Relaxed structures from a DFT study of the aqueous cleavage of the Sn-O bond of Sn(OH)3-OSn(OH)3 (a cluster model of SnO2) by HF2⁻; 1 further explicit water

They can include metastable forms and fragments. Learned potentials proposed many of the starting structures.

The reactants' complex (2 F, 9 H, 8 O and 2 Sn atoms, charge -1, singlet), relaxed in B3LYP-D4 in a continuum of water:
21
pbc="F F F"
O 0.51 2.148 -0.719
Sn 0.432 0.256 -1.352
O 0.822 -0.325 -3.217
O -1.503 0.786 -2.057
O -0.28 -1.114 -0.103
Sn -0.935 -0.876 1.739
O -2.7 -0.004 1.807
O -1.294 -2.657 2.541
O 0.377 0.135 2.827
F -3.107 1.343 -0.429
F 2.79 0.014 1.616
O 2.394 -0.184 -0.697
H 1.337 2.305 -0.234
H 1.711 -0.714 -3.273
H -1.892 0.122 -2.649
H -2.862 0.514 0.972
H -0.468 -3.129 2.74
H 1.27 0.096 2.405
H -2.297 1.054 -1.257
H 3.079 0.299 -1.186
H 2.616 -0.07 0.526

The products' complex (2 F, 9 H, 8 O and 2 Sn atoms, charge -1, singlet), relaxed in B3LYP-D4 in a continuum of water:
21
pbc="F F F"
O 1.889 3.025 -0.978
Sn 0.611 1.941 0.167
O -0.678 0.906 1.695
O 0.22 3.484 1.376
O 1.877 0.487 0.748
Sn -0.547 -2.383 -0.504
O -1.923 -1.006 -0.994
O -1.07 -4.183 0.173
O 1.358 -1.857 -0.624
F -0.525 -3.159 -2.368
F -0.723 -1.642 1.424
O -0.693 1.473 -1.253
H 2.158 2.531 -1.769
H -1.598 1.219 1.715
H 0.636 4.29 1.026
H -2.254 -1.159 -1.894
H -1.189 -4.155 1.137
H 1.537 -1.047 -0.083
H -0.719 -0.091 1.608
H -1.15 0.612 -1.086
H 2.784 0.715 0.484

An intermediate (2 F, 9 H, 8 O and 2 Sn atoms, charge -1, singlet), relaxed in B3LYP-D4 in a continuum of water:
21
pbc="F F F"
O -1.886 -0.713 -0.137
Sn -0.416 -1.656 0.902
O 0.449 -3.246 0.046
O 0.304 -0.596 2.426
O 0.911 -0.567 -0.42
Sn 1.133 1.502 -0.791
O 0.991 1.762 1.214
O 1.1 1.057 -2.761
O -1.089 1.629 -0.835
F 1.143 3.488 -1.148
F 3.138 1.391 -0.656
O -1.632 -2.84 2.027
H -2.759 -0.841 0.27
H 0.065 -4.064 0.403
H 0.606 0.281 2.078
H 0.343 2.449 1.435
H 1.463 1.794 -3.277
H -1.434 1.849 -1.717
H -1.506 0.734 -0.573
H -2.08 -2.319 2.712
H 1.154 -1.095 -1.198

An intermediate (2 F, 9 H, 8 O and 2 Sn atoms, charge -1, singlet), relaxed in B3LYP-D4 in a continuum of water:
21
pbc="F F F"
O 2.429 0.428 -0.251
Sn 0.687 1.113 -0.975
O 0.344 1.713 -2.845
O 0.533 -0.893 -2.02
O -0.708 0.44 0.28
Sn -0.589 -1.287 1.437
O -0.769 -2.331 -0.293
O -2.163 -0.704 2.521
O 1.295 -0.998 2.038
F -2.444 1.868 1.057
F -0.644 -3.018 2.488
O 0.848 3.005 -0.282
H 2.743 -0.346 -0.747
H 0.33 2.684 -2.882
H 0.027 -1.56 -1.446
H -0.593 -3.278 -0.17
H -2.462 0.178 2.233
H 1.782 -0.468 1.371
H 0.07 -0.845 -2.873
H 0.945 3.017 0.683
H -1.661 1.282 0.675

An intermediate (2 F, 9 H, 8 O and 2 Sn atoms, charge -1, singlet), relaxed in B3LYP-D4 in a continuum of water:
21
pbc="F F F"
O -0.225 -1.282 1.302
Sn -1.583 -0.084 0.398
O -2.471 1.399 1.401
O -1.563 -0.143 -1.615
O -0.019 1.353 0.085
Sn 1.9 1.048 -0.802
O 2.212 2.992 -0.488
O 2.232 -0.251 0.697
O 1.057 0.322 -2.445
F 3.744 0.793 -1.592
F -0.444 -3.687 1.281
O -3.126 -1.366 0.713
H 0.709 -0.99 1.139
H -3.305 1.088 1.79
H -2.129 -0.857 -1.952
H 3.114 3.236 -0.752
H 3.023 -0.793 0.545
H 0.102 0.136 -2.276
H -2.864 -2.281 0.522
H -0.353 -2.675 1.28
H -0.012 2.043 0.769
